Relaxed surfaces of CuSb2As (P4mm)

Miller indices refer to the conventional cell with roughly a = 4.0 Å, c = 5.7 Å. A slab's termination, or an adsorbate's site, needn't be the most stable one. Unless it was free, the lattice is the bulk crystal's, which may come from another functional.

A (001) slab with H added as an adsorbate (4 As, 4 Cu, 1 H and 8 Sb atoms), relaxed in r2SCAN with the first 8 atoms held:
17
Lattice="3.9739 3.9739 0 -3.9739 3.9739 0 0 0 22.7319" pbc="T T F"
Sb -1.987 1.987 5.946
Sb 1.987 1.987 5.946
Cu 0 0 6.084
Cu 0 3.974 6.084
As -1.987 1.987 8.623
As 1.987 1.987 8.623
Sb 0 0 8.724
Sb 0 3.974 8.724
Cu 0 3.958 11.437
Cu 0 7.839 11.369
Sb -2.018 5.911 11.753
Sb 2.018 5.911 11.753
Sb 0 7.727 13.931
As -1.98 5.949 14.425
As 1.98 5.949 14.425
Sb 0 3.779 14.595
H 0 3.781 16.321

A (001) slab with H added as an adsorbate (4 As, 4 Cu, 1 H and 8 Sb atoms), relaxed in r2SCAN with the first 8 atoms held:
17
Lattice="3.9739 3.9739 0 -3.9739 3.9739 0 0 0 22.7319" pbc="T T F"
As -1.987 1.987 5.961
As 1.987 1.987 5.961
Sb 0 0 6.188
Sb 0 3.974 6.188
Cu 0 0 8.724
Sb -1.987 1.987 8.688
Sb 1.987 1.987 8.688
Cu 0 3.974 8.724
Sb -0.015 7.894 11.348
Sb 0.035 3.984 11.372
As -1.722 1.906 11.917
As -1.969 5.637 11.935
Cu 0.795 4.077 14.044
Cu -0.472 7.377 14.064
H 0.15 5.742 14.225
Sb -1.325 1.978 14.533
Sb -2.317 5.502 14.556

A (001) slab with H added as an adsorbate (4 As, 4 Cu, 1 H and 8 Sb atoms), relaxed in r2SCAN with the first 8 atoms held:
17
Lattice="3.9739 3.9739 0 -3.9739 3.9739 0 0 0 22.7319" pbc="T T F"
Sb -1.987 1.987 5.946
Sb 1.987 1.987 5.946
Cu 0 0 6.084
Cu 0 3.974 6.084
As -1.987 1.987 8.623
As 1.987 1.987 8.623
Sb 0 0 8.724
Sb 0 3.974 8.724
Cu 0.007 0.075 11.393
H -0.12 1.694 11.363
Cu 0.023 3.995 11.395
Sb -1.832 6.053 11.731
Sb 1.827 6.065 11.695
Sb 0.001 3.842 13.977
Sb -0.01 7.818 13.988
As -1.973 2.084 14.379
As 1.994 2.075 14.422

A (001) slab (4 As, 4 Cu and 8 Sb atoms), relaxed in r2SCAN with the first 8 atoms held:
16
Lattice="3.9739 3.9739 0 -3.9739 3.9739 0 0 0 22.7319" pbc="T T F"
As -1.987 1.987 5.961
As 1.987 1.987 5.961
Sb 0 0 6.188
Sb 0 3.974 6.188
Cu 0 0 8.724
Sb -1.987 1.987 8.688
Sb 1.987 1.987 8.688
Cu 0 3.974 8.724
Sb 0.004 3.971 11.366
Sb 0.003 7.939 11.366
As -1.829 1.829 11.861
As -1.837 5.802 11.871
Cu 0.249 3.706 14.14
Cu 0.248 7.681 14.135
Sb -1.786 5.735 14.483
Sb 2.195 5.752 14.473
